Relaxed point defects in Y2AlSi2 (Immm)

Each is one defect in a periodic cell, named by the atoms that it adds and removes. Nearby atoms may have rearranged, and its site needn't be the most stable one. Unless it was free, the lattice is the bulk crystal's, which may come from another functional.

One Y vacancy (Al12Si24Y23), relaxed in r2SCAN:
59
Lattice="-8.7547 5.7064 0 -17.5094 0 0 0 0 12.2263" pbc="T T T"
Al -0.009 0.003 0
Si -13.129 1.219 0
Si -4.361 1.194 0
Y -19.27 2.853 0
Y -10.566 2.853 0
Y -6.902 2.853 0
Si -21.871 4.512 0
Si -13.129 4.488 0
Al -17.519 5.703 0
Y -11.287 0.009 2.032
Y -14.982 0.05 2.003
Si -8.739 1.656 2.03
Al -13.071 2.853 2.022
Al -4.384 2.853 2.026
Si -8.739 4.05 2.03
Y -14.982 5.656 2.003
Y -11.287 5.698 2.032
Si -17.507 1.643 2.071
Si -17.507 4.063 2.071
Al -17.512 0.01 4.074
Si -13.144 1.219 4.063
Si -4.386 1.191 4.062
Y -19.37 2.853 4.078
Y -15.68 2.853 4.103
Y -10.588 2.853 4.084
Y -6.91 2.853 4.07
Si -21.895 4.516 4.062
Si -13.144 4.488 4.063
Al -17.512 5.696 4.074
Y -11.305 0.003 6.113
Y -6.221 0.003 6.113
Si -17.525 1.646 6.113
Si -8.755 1.647 6.113
Al -13.128 2.853 6.113
Al -4.387 2.853 6.113
Si -17.525 4.061 6.113
Si -8.755 4.059 6.113
Y -23.73 5.704 6.113
Y -11.305 5.703 6.113
Y -19.37 2.853 8.148
Y -15.68 2.853 8.123
Y -10.588 2.853 8.142
Al -17.512 0.01 8.152
Si -13.144 1.219 8.164
Si -4.386 1.191 8.164
Y -6.91 2.853 8.156
Si -21.895 4.516 8.164
Si -13.144 4.488 8.164
Al -17.512 5.696 8.152
Y -11.287 0.009 10.194
Y -14.982 0.05 10.223
Si -17.507 1.643 10.155
Si -8.739 1.656 10.196
Al -13.071 2.853 10.205
Al -4.384 2.853 10.2
Si -17.507 4.063 10.155
Si -8.739 4.05 10.196
Y -14.982 5.656 10.223
Y -11.287 5.698 10.194

One Al vacancy (Al11Si24Y24), relaxed in r2SCAN:
59
Lattice="-8.7547 5.7064 0 -17.5094 0 0 0 0 12.2263" pbc="T T T"
Al -8.755 0 0
Si -13.179 1.203 0
Si -4.331 1.203 0
Y -10.589 2.793 0
Y -6.92 2.793 0
Y -19.344 2.913 0
Y -15.675 2.913 0
Si -21.933 4.503 0
Si -13.085 4.503 0
Y -11.307 0 2.043
Y -6.202 0 2.043
Si -17.509 1.658 1.989
Al -13.132 2.853 2.039
Al -4.377 2.853 2.039
Si -8.755 4.049 1.989
Y -14.997 0 2.055
Y -2.512 0 2.055
Si -8.755 1.649 2.058
Si -17.509 4.057 2.058
Al -8.755 0 4.075
Al 0 0 4.066
Si -13.139 1.204 4.074
Si -4.37 1.204 4.074
Y -19.345 2.851 4.072
Y -15.673 2.851 4.072
Y -10.591 2.856 4.072
Y -6.919 2.856 4.072
Si -21.894 4.503 4.074
Si -13.125 4.503 4.074
Y -14.976 0 6.113
Y -11.297 0 6.113
Y -6.213 0 6.113
Y -2.533 0 6.113
Si -17.509 1.647 6.113
Si -8.755 1.654 6.113
Al -13.132 2.853 6.113
Al -4.377 2.853 6.113
Si -17.509 4.053 6.113
Si -8.755 4.059 6.113
Al -8.755 0 8.152
Al 0 0 8.16
Si -13.139 1.204 8.152
Si -4.37 1.204 8.152
Y -19.345 2.851 8.154
Y -15.673 2.851 8.154
Y -10.591 2.856 8.154
Y -6.919 2.856 8.154
Si -21.894 4.503 8.152
Si -13.125 4.503 8.152
Y -14.997 0 10.171
Y -11.307 0 10.183
Y -6.202 0 10.183
Y -2.512 0 10.171
Si -8.755 1.649 10.169
Si -17.509 1.658 10.237
Al -13.132 2.853 10.188
Al -4.377 2.853 10.188
Si -8.755 4.049 10.237
Si -17.509 4.057 10.169

One Si vacancy (Al12Si23Y24), relaxed in r2SCAN:
59
Lattice="-8.7547 5.7064 0 -17.5094 0 0 0 0 12.2263" pbc="T T T"
Si -13.133 1.202 0.006
Si -4.377 1.202 0.006
Y -10.599 2.835 0.004
Y -6.911 2.835 0.004
Si -21.893 4.498 0.005
Si -13.125 4.498 0.005
Al -17.509 5.694 0.019
Si -8.755 1.646 2.038
Al -13.151 2.838 2.038
Al -4.359 2.838 2.038
Si -17.509 4.014 2.038
Si -8.755 4.052 2.038
Y -23.738 5.694 2.038
Y -20.051 5.688 2.038
Y -14.967 5.688 2.038
Y -11.281 5.694 2.038
Si -13.133 1.202 4.07
Si -4.377 1.202 4.07
Y -10.599 2.835 4.072
Y -6.911 2.835 4.072
Y -19.34 2.866 4.101
Y -15.678 2.866 4.101
Si -21.893 4.498 4.071
Si -13.125 4.498 4.071
Al -17.509 5.694 4.057
Al -8.755 5.66 4.082
Y -14.978 0.007 6.103
Y -11.295 0.003 6.117
Y -6.214 0.003 6.117
Y -2.532 0.007 6.103
Si -17.509 1.669 6.118
Si -8.755 1.657 6.106
Al -21.884 2.854 6.113
Al -13.135 2.854 6.113
Si -17.509 4.073 6.115
Si -8.755 4.075 6.107
Al -17.509 0.005 8.151
Al -8.755 0.026 8.151
Si -13.132 1.203 8.151
Si -4.377 1.203 8.151
Y -19.354 2.858 8.151
Y -15.665 2.858 8.151
Y -10.596 2.859 8.151
Y -6.913 2.859 8.151
Si -21.892 4.509 8.151
Si -13.127 4.509 8.151
Y -14.978 0.007 10.198
Y -11.295 0.003 10.185
Y -6.214 0.003 10.185
Y -2.532 0.007 10.198
Si -17.509 1.669 10.184
Si -8.755 1.657 10.196
Al -21.884 2.854 10.189
Al -13.135 2.854 10.189
Si -17.509 4.073 10.186
Si -8.755 4.075 10.194
Y -19.34 2.866 12.201
Y -15.678 2.866 12.201
Al -8.755 5.66 12.22
